Relaxed crystal structures

Sn4C (Pmma), relaxed in r2SCAN:
{"group": "Pmma", "cell": {"a": 4.235, "b": 9.533, "c": 12.684}, "sites": [["Sn", "2e", 0.25, 0, 0.0812], ["Sn", "2e", 0.25, 0, 0.6807], ["Sn", "4k", 0.25, 0.2883, 0.7463], ["Sn", "4k", 0.25, 0.3364, 0.0895], ["Sn", "4k", 0.25, 0.3477, 0.4145], ["C", "4i", 0.0871, 0, 0.4518]]}

Sn4C (I41/a), relaxed in r2SCAN:
{"group": "I4_1/a", "origin": 1, "cell": {"a": 9.35, "c": 6.033}, "sites": [["C", "4a", 0, 0, 0], ["Sn", "16f", 0.1811, 0.9165, 0.2005]]}

Sn4C (P-3m1), relaxed in r2SCAN:
{"group": "P-3m1", "cell": {"a": 4.774, "c": 127.756}, "sites": [["Sn", "2c", 0, 0, 0.4888], ["Sn", "2d", "1/3", "2/3", 0.4819], ["Sn", "2d", "1/3", "2/3", 0.4596], ["Sn", "2d", "2/3", "1/3", 0.4527], ["Sn", "2d", "2/3", "1/3", 0.4303], ["Sn", "2c", 0, 0, 0.4234], ["Sn", "2c", 0, 0, 0.4011], ["Sn", "2d", "1/3", "2/3", 0.3942], ["Sn", "2d", "1/3", "2/3", 0.3719], ["Sn", "2d", "2/3", "1/3", 0.365], ["Sn", "2d", "2/3", "1/3", 0.3426], ["Sn", "2c", 0, 0, 0.3357], ["Sn", "2c", 0, 0, 0.3134], ["Sn", "2d", "1/3", "2/3", 0.3065], ["Sn", "2d", "1/3", "2/3", 0.2841], ["Sn", "2d", "2/3", "1/3", 0.2772], ["Sn", "2d", "2/3", "1/3", 0.2549], ["Sn", "2c", 0, 0, 0.248], ["Sn", "2c", 0, 0, 0.2257], ["Sn", "2d", "1/3", "2/3", 0.2187], ["Sn", "2d", "1/3", "2/3", 0.1964], ["Sn", "2d", "2/3", "1/3", 0.1895], ["Sn", "2d", "2/3", "1/3", 0.1672], ["Sn", "2c", 0, 0, 0.1603], ["Sn", "2c", 0, 0, 0.1379], ["Sn", "2d", "1/3", "2/3", 0.131], ["Sn", "2d", "1/3", "2/3", 0.1086], ["Sn", "2d", "2/3", "1/3", 0.1017], ["Sn", "2d", "2/3", "1/3", 0.0793], ["Sn", "2c", 0, 0, 0.0725], ["Sn", "2c", 0, 0, 0.0499], ["Sn", "2d", "1/3", "2/3", 0.0433], ["C", "2c", 0, 0, 0.0138], ["C", "6i", 0.5, 0.5, 0.0138], ["C", "2d", "2/3", "1/3", 0.0138], ["C", "6i", 0.1667, 0.8333, 0.0138]]}

Sn4C (P21/m), relaxed in r2SCAN:
{"group": "P2_1/m", "cell": {"a": 4.445, "b": 4.765, "c": 115.914, "beta": 89.24}, "sites": [["Sn", "2e", 0.0025, 0.25, 0.4932], ["Sn", "2e", 0.5076, 0.25, 0.4783], ["Sn", "2e", 0.5125, 0.75, 0.4646], ["Sn", "2e", 0.0177, 0.75, 0.4497], ["Sn", "2e", 0.0226, 0.25, 0.4361], ["Sn", "2e", 0.5278, 0.25, 0.4212], ["Sn", "2e", 0.5327, 0.75, 0.4075], ["Sn", "2e", 0.0379, 0.75, 0.3926], ["Sn", "2e", 0.0427, 0.25, 0.379], ["Sn", "2e", 0.5479, 0.25, 0.364], ["Sn", "2e", 0.5527, 0.75, 0.3504], ["Sn", "2e", 0.0579, 0.75, 0.3355], ["Sn", "2e", 0.0627, 0.25, 0.3218], ["Sn", "2e", 0.5679, 0.25, 0.3069], ["Sn", "2e", 0.5726, 0.75, 0.2933], ["Sn", "2e", 0.0778, 0.75, 0.2784], ["Sn", "2e", 0.0825, 0.25, 0.2647], ["Sn", "2e", 0.5877, 0.25, 0.2498], ["Sn", "2e", 0.5924, 0.75, 0.2362], ["Sn", "2e", 0.0975, 0.75, 0.2213], ["Sn", "2e", 0.1022, 0.25, 0.2076], ["Sn", "2e", 0.6073, 0.25, 0.1927], ["Sn", "2e", 0.6119, 0.75, 0.179], ["Sn", "2e", 0.117, 0.75, 0.1641], ["Sn", "2e", 0.1216, 0.25, 0.1505], ["Sn", "2e", 0.6267, 0.25, 0.1355], ["Sn", "2e", 0.6313, 0.75, 0.1219], ["Sn", "2e", 0.1364, 0.75, 0.1069], ["Sn", "2e", 0.1408, 0.25, 0.0933], ["Sn", "2e", 0.646, 0.25, 0.0781], ["Sn", "2e", 0.6503, 0.75, 0.0645], ["Sn", "2e", 0.1558, 0.75, 0.0486], ["C", "4f", -0.0122, 0, 0.0153], ["C", "4f", 0.3188, 0, 0.0153], ["C", "2e", 0.4878, 0.25, 0.0153], ["C", "2e", 0.4878, 0.75, 0.0152], ["C", "2e", 0.8188, 0.25, 0.0153], ["C", "2e", 0.8188, 0.75, 0.0152]]}

Sn4C (P6/m), relaxed in r2SCAN:
{"group": "P6/m", "cell": {"a": 6.484, "c": 47.141}, "sites": [["C", "2c", "1/3", "2/3", 0], ["C", "6j", 0.1904, 0.2381, 0], ["C", "6j", 0.4762, 0.0953, 0], ["Sn", "2e", 0, 0, 0.0824], ["Sn", "6i", 0.5, 0, 0.0827], ["Sn", "2e", 0, 0, 0.1462], ["Sn", "6i", 0.5, 0, 0.1464], ["Sn", "2e", 0, 0, 0.2105], ["Sn", "6i", 0.5, 0, 0.2106], ["Sn", "2e", 0, 0, 0.2741], ["Sn", "6i", 0.5, 0, 0.2741], ["Sn", "2e", 0, 0, 0.339], ["Sn", "6i", 0.5, 0, 0.339], ["Sn", "2e", 0, 0, 0.4036], ["Sn", "6i", 0.5, 0, 0.4036], ["Sn", "2e", 0, 0, 0.468], ["Sn", "6i", 0.5, 0, 0.468]]}

Sn4C (Cmcm), relaxed in r2SCAN:
{"group": "Cmcm", "cell": {"a": 4.775, "b": 8.271, "c": 128.585}, "sites": [["Sn", "8f", 0, 0.0279, 0.0286], ["Sn", "8f", 0, 0.0278, 0.0935], ["Sn", "8f", 0, 0.0278, 0.1157], ["Sn", "8f", 0, 0.0278, 0.1807], ["Sn", "8f", 0, 0.0278, 0.2029], ["Sn", "8f", 0, 0.3056, 0.5644], ["Sn", "8f", 0, 0.3055, 0.5867], ["Sn", "8f", 0, 0.3055, 0.6516], ["Sn", "8f", 0, 0.3055, 0.6738], ["Sn", "8f", 0, 0.3055, 0.7388], ["Sn", "8f", 0, 0.3613, 0.0352], ["Sn", "8f", 0, 0.3611, 0.0576], ["Sn", "8f", 0, 0.3611, 0.1226], ["Sn", "8f", 0, 0.3611, 0.1448], ["Sn", "8f", 0, 0.3611, 0.2097], ["Sn", "8f", 0, 0.3611, 0.2319], ["C", "8f", 0, 0.0834, 0], ["C", "8f", 0, 0.4167, 0], ["C", "16h", 0.25, 0.1667, 0]]}
